Relaxed structures: amorphous Ti61Bi39 oxide

A learned potential made each cell by melting and quenching, and DFT then relaxed it at 0 K.

A cell of the glass, with its volume free (Bi14O65Ti22), relaxed in r2SCAN+rVV10:
101
Lattice="10.9776 0 0 0 10.9776 0 0 0 10.9776" pbc="T T T"
O 1.187 4.758 0.041
Ti 3.185 4.362 0.174
Ti 8.964 9.282 0.271
Bi 8.866 3.659 0.414
Ti 6.677 1.32 0.48
Ti 2.937 7.866 0.582
Ti 10.968 0.93 0.722
O 4.859 7.356 0.706
O 9.658 6.022 0.928
O 1.192 7.398 1.04
O 7.421 8.265 0.954
O 3.044 3.015 1.412
O 7.082 2.825 1.538
O 1.291 0.159 1.67
Ti 0.34 5.789 1.671
O 3.203 5.617 1.834
O 5.885 0.391 1.915
O 6.867 5.427 1.929
Ti 5.056 6.034 1.883
O 9.7 8.933 1.912
Bi 3.483 0.576 1.979
O 3.441 8.967 2.011
O 9.887 1.62 2.085
Bi 8.392 7.038 2.413
O 0.446 4.055 2.543
Bi 0.8 9.029 2.891
O 8.925 4.033 3.078
Ti 6.991 3.987 3.24
O 10.827 6.705 3.201
Bi 2.579 3.991 3.341
O 5.089 7.089 3.406
Bi 7.351 0.033 3.495
Ti 10.189 2.792 3.466
O 5.097 4.105 3.61
O 3.447 1.921 3.759
Ti 4.168 8.67 3.808
O 2.905 10.386 3.878
O 2.383 7.701 4.094
O 6.652 2.089 4.177
O 5.787 9.71 4.167
O 7.375 5.178 4.626
O 10.697 10.071 4.562
O 0.585 2.43 4.77
O 9.102 2.163 5.003
Ti 4.891 2.641 4.954
O 0.984 5.127 5.297
Bi 10.068 6.168 5.344
Bi 2.473 0.703 5.516
O 7.518 0.138 5.725
O 4.019 8.633 5.685
O 4.626 0.974 5.889
O 3.39 3.535 5.876
O 0.369 7.826 5.946
Ti 2.273 7.84 5.88
Bi 5.879 5.864 5.999
Ti 7.477 1.952 6.156
O 6.055 3.186 6.316
Ti 10.835 9.735 6.284
Ti 10.504 2.327 6.366
O 9.8 4.28 6.473
O 2.998 6.258 6.517
O 7.006 7.723 6.496
Bi 5.793 9.888 6.525
Ti 1.986 4.507 6.611
O 1.822 9.727 6.68
O 10.706 0.592 6.901
O 9.329 9.111 7.15
O 8.766 2.45 7.547
O 1.005 3.021 7.488
O 7.131 5.178 7.62
O 6.623 1.1 7.852
O 9.418 6.436 7.851
Ti 8.813 4.492 8.019
Ti 8.136 7.988 7.97
O 3.664 0.044 8.3
O 1.607 5.284 8.332
O 4.667 5.377 8.321
Bi 4.67 1.94 8.405
O 1.659 7.876 8.354
O 4.172 8.24 8.394
Ti 3.207 6.526 8.494
O 7.116 9.474 8.532
Ti 2.803 9.416 8.581
Bi 8.53 0.42 8.795
O 10.192 4.38 9.328
Ti 1.016 3.568 9.434
Bi 0.001 6.699 9.435
Ti 6.131 5.396 9.489
O 6.721 7.101 9.471
O 2.864 3.315 9.65
O 7.634 4.37 9.794
O 9.276 8.248 9.794
O 3.009 6.386 10.283
O 5.247 1.457 10.429
O 8.248 1.832 10.41
O 0.41 2.129 10.404
Bi 5.932 8.924 10.408
O 2.73 9.286 10.433
O 10.204 10.622 10.736
O 7.547 10.543 10.88
O 5.042 4.793 10.975

A cell of the glass, with its volume free (Bi14O65Ti22), relaxed in r2SCAN+rVV10:
101
Lattice="11.0481 0 0 0 11.0481 0 0 0 11.0481" pbc="T T T"
Ti 3.193 1.06 0.122
Ti 6.287 3.899 0.13
O 1.895 2.588 0.219
Bi 7.254 0.625 0.441
O 9.723 5.021 0.351
Ti 6.083 6.942 0.496
O 7.96 7.213 0.528
O 2.042 10.787 0.493
Ti 9.106 8.713 0.737
O 4.254 6.334 0.929
O 10.769 9.679 1.171
O 8.99 1.286 1.452
O 6.775 5.267 1.46
Ti 0.455 6.624 1.459
Bi 0.001 2.928 1.61
Ti 8.663 5.58 1.635
O 6.542 2.723 1.736
O 3.956 1.49 1.774
Bi 3.437 3.743 2.017
O 1.673 7.82 2.015
O 5.946 7.995 2.125
O 8.347 9.372 2.309
O 6.348 10.871 2.336
O 0.572 5.114 2.425
O 9.757 7.007 2.364
O 3.654 9.812 2.449
Bi 1.279 10.027 2.609
O 9.044 4.189 2.838
O 0.145 1.058 2.949
Bi 3.751 7.47 2.98
Ti 4.535 0.148 3.066
O 1.668 3.105 3.138
Ti 6.765 9.111 3.244
Bi 9.183 0.261 3.34
Ti 6.553 2.908 3.539
O 2.943 5.466 3.625
O 4.744 3.411 3.749
O 10.55 9.262 3.99
O 3.24 0.934 4.272
Ti 1.36 4.936 4.276
Ti 9.861 7.644 4.286
O 8.203 2.189 4.405
O 0.455 6.713 4.444
O 7.814 7.876 4.388
O 5.392 9.804 4.394
O 5.759 1.363 4.507
O 6.986 4.469 4.53
Ti 9.078 3.99 4.744
O 5.418 6.844 4.743
O 10.879 3.642 4.851
Bi 1.058 1.782 4.976
O 9.019 5.785 5.067
Ti 7.16 6.203 5.194
Ti 4.186 2.272 5.251
O 3.169 8.206 5.277
O 2.618 3.388 5.468
O 7.662 10.731 5.485
O 10.099 0.784 5.948
Ti 5.84 10.857 5.97
Ti 4.632 7.717 6.141
O 1.641 5.47 6.175
O 9.938 7.854 6.243
Ti 8.32 1.41 6.329
Bi 1.125 7.548 6.474
O 4.3 0.892 6.666
O 8.628 3.269 6.663
O 4.8 3.547 6.667
Ti 3.213 4.66 6.901
O 5.527 9.236 6.939
O 6.878 6.38 6.981
O 6.676 1.101 7.22
O 3.909 6.432 7.286
Bi 8.841 9.313 7.29
O 0.999 2 7.425
Ti 10.788 0.683 7.847
O 10.929 9.897 7.934
O 8.987 1.003 8.137
Bi 5.002 2.168 8.389
O 2.788 4.007 8.48
O 0.747 6.742 8.539
Ti 7.5 6.424 8.729
O 9.085 5.511 8.81
Bi 9.124 3.248 8.869
O 8.17 8.019 8.859
Ti 1.46 2.555 9.225
O 2.987 1.404 9.264
Bi 4.395 9.548 9.255
O 0.236 4.04 9.371
O 0.154 1.223 9.608
Ti 10.851 5.851 9.711
O 7.239 2.866 10.003
O 6.372 5.577 10.017
Bi 3.206 6.243 10.034
O 2.698 8.391 10.046
O 5.547 8.053 10.176
Bi 0.723 9.477 10.245
O 4.795 0.115 10.581
O 8.477 9.934 10.706
O 4.645 3.447 10.821
O 10.576 7.536 10.87
O 1.36 5.793 11.031

A cell of the glass, with its volume free (Bi14O65Ti22), relaxed in r2SCAN+rVV10:
101
Lattice="11.0343 0 0 0 11.0343 0 0 0 11.0343" pbc="T T T"
O 6.53 0.113 0.09
O 5.917 5.693 0.16
O 5.471 8.304 0.439
O 1.774 0.847 0.492
O 0.234 4.909 0.717
Bi 9.997 6.821 0.675
O 3.339 4.912 0.814
O 9.894 0.148 0.947
O 1.618 7.238 1.128
Ti 3.939 9.115 1.294
O 5.929 2.114 1.466
Ti 0.804 10.835 1.499
O 8.142 4.628 1.632
Ti 1.668 5.327 1.676
Ti 5.377 6.499 1.735
Bi 9.378 2.528 1.783
O 7.34 9.724 1.949
O 4.63 10.618 1.924
Ti 6.457 0.301 2.16
O 2.213 9.754 2.232
Bi 4.195 3.054 2.358
O 4.002 7.608 2.425
O 6.901 7.003 2.489
O 1.857 3.584 2.607
O 10.857 8.834 2.744
O 0.294 1.055 2.832
O 8.033 1.218 2.836
O 5.268 4.925 2.802
Ti 1.372 7.994 2.926
O 1.033 6.098 3.302
Ti 7.744 5.423 3.433
Bi 9.039 10.098 3.515
O 10.436 3.507 3.651
Ti 1.029 2.509 3.785
O 9.373 6.055 3.947
O 6.068 0.031 3.991
O 7.408 3.902 4.227
Bi 3.426 10.468 4.234
O 5.065 2.738 4.331
O 2.483 1.384 4.419
Bi 5.999 8.238 4.55
O 2.162 8.587 4.456
Ti 10.758 5.166 4.72
Ti 5.422 4.558 4.877
O 6.487 6.163 4.863
O 8.018 8.708 4.974
O 9.326 0.522 5.145
O 3.753 5.126 5.079
Bi 6.868 1.688 5.163
O 1.1 3.575 5.465
O 0.67 6.245 5.987
O 9.749 4.457 6.191
O 2.685 10.398 6.328
Bi 1.281 8.607 6.532
O 5.203 0.887 6.553
O 0.427 1.236 6.64
O 5.908 3.903 6.607
O 5.817 8.692 6.694
Bi 2.761 1.401 6.805
Ti 10.816 3.012 6.801
Bi 2.507 5.3 6.774
O 3.148 7.363 6.797
Ti 9.72 0.282 6.865
O 10.166 9.589 7.044
O 7.685 10.792 7.014
Bi 7.969 8.615 7.265
O 9.221 2.161 7.451
O 7.571 6.142 7.561
Ti 6.06 0.042 7.917
Ti 6.456 4.767 8.055
Bi 9.565 5.564 8.244
O 0.458 3.814 8.25
Bi 4.352 8.129 8.412
O 5.054 5.909 8.494
O 1.912 8.849 8.643
O 4.307 10.747 8.714
O 1.93 1.144 8.945
O 6.774 1.421 8.913
O 8.125 4.005 8.887
O 9.376 0.218 9.117
O 3.112 4.024 9.146
O 6.648 9.416 9.119
Ti 8.77 2.07 9.291
O 5.787 3.765 9.841
O 3.056 6.753 9.905
O 0.038 7.11 9.874
Ti 3.137 0.235 10.009
Bi 1.345 2.934 10.144
Ti 4.094 5.145 10.058
O 10.221 2.489 10.238
Ti 1.631 8.002 10.19
O 8.616 5.904 10.359
Ti 9.893 10.185 10.507
O 4.128 1.648 10.606
Ti 5.945 1.934 10.589
O 8.722 8.795 10.79
O 3.092 9.474 10.758
Ti 7.435 4.587 10.915
O 7.824 2.639 10.962
Ti 6.906 9.356 10.964
O 0.489 9.528 10.979

A cell of the glass, with its volume free (Bi14O65Ti22), relaxed in r2SCAN+rVV10:
101
Lattice="11.0771 0 0 0 11.0771 0 0 0 11.0771" pbc="T T T"
O 3 0.168 0.019
O 10.256 2.28 0
Bi 4.814 2.991 0.161
O 8.904 4.781 0.154
O 3.324 5.043 0.544
Bi 9.329 6.917 0.491
O 5.853 7.857 0.468
O 0.824 8.892 0.612
O 5.969 4.919 0.676
Ti 4.823 6.397 0.789
O 6.76 2.424 1.194
O 0.781 4.546 1.17
O 3.202 7.65 1.196
O 1 0.641 1.382
O 7.412 10.721 1.452
Ti 7.602 4.396 1.555
Ti 5.74 0.536 1.907
O 4.188 1.617 1.926
O 9.698 9.029 1.886
O 4.534 10.232 1.927
Ti 2.799 0.289 2.013
Bi 10.913 2.558 2.04
O 8.032 6.197 2.058
O 8.96 3.379 2.377
Bi 2.129 5.561 2.547
Ti 0.451 8.936 2.46
O 4.787 6.556 2.705
Ti 8.698 10.3 2.668
O 2.317 9.652 2.79
O 0.48 7.239 2.948
Ti 3.936 8.512 2.981
O 9.54 0.767 3.085
O 3.435 3.877 3.258
O 6.706 4.098 3.273
O 6.295 0.679 3.713
O 2.261 1.242 3.694
O 5.235 9.116 4.098
O 7.94 9.377 4.088
Bi 8.115 2.57 4.248
O 1.063 4.192 4.236
O 0.008 9.497 4.246
Bi 5.141 4.996 4.284
Bi 8.813 6.503 4.32
O 3.011 7.576 4.36
Ti 2.57 2.838 4.556
O 9.375 4.429 4.861
Ti 6.649 10.364 4.858
O 6.902 6.231 5.081
Bi 0.465 0.269 5.422
Bi 1.125 7.811 5.354
O 9.95 2.055 5.635
Ti 10.995 3.803 5.66
O 3.912 2.986 5.814
O 7.859 0.122 6.101
O 1.332 2.509 6.065
Bi 5.367 7.639 6.054
O 1.935 9.677 6.3
O 9.288 7.157 6.359
O 5.911 9.752 6.504
O 7.593 2.809 6.715
O 0.185 5.092 6.882
O 4.502 5.599 7.015
Ti 8.894 1.589 7.212
O 10.532 10.963 7.364
O 1.878 7.069 7.467
Bi 3.07 2.691 7.828
O 6.731 7.315 7.822
O 4.046 8.141 7.756
Ti 7.239 10.223 7.767
Ti 2.761 9.438 7.937
Ti 8.607 7.114 7.975
O 8.661 9.144 8.037
Bi 6.589 4.163 8.059
Ti 3.539 6.281 8.298
O 9.901 2.523 8.392
O 8.811 5.248 8.45
Ti 0.556 6.109 8.389
O 3.588 11.068 8.367
O 7.755 0.709 8.533
O 2.495 4.701 8.62
Ti 10.451 9.61 8.655
O 4.955 2.955 8.832
O 10.453 7.503 8.766
O 1.309 9.377 9.074
O 6.125 9.71 9.268
Ti 9.423 3.929 9.601
O 7.627 3.177 9.701
O 0.079 4.782 9.68
O 4.819 6.423 9.729
Ti 6.115 7.878 9.733
O 1.814 6.63 10.009
O 7.908 7.402 10.035
O 3.736 8.977 10.012
Ti 4.38 10.698 10.012
O 10.044 10.488 10.082
Bi 0.832 0.897 10.33
O 2.147 2.791 10.435
Ti 1.777 4.533 10.623
Bi 7.955 1.177 10.746
Ti 2.193 8.234 10.795
O 5.636 0.733 10.854
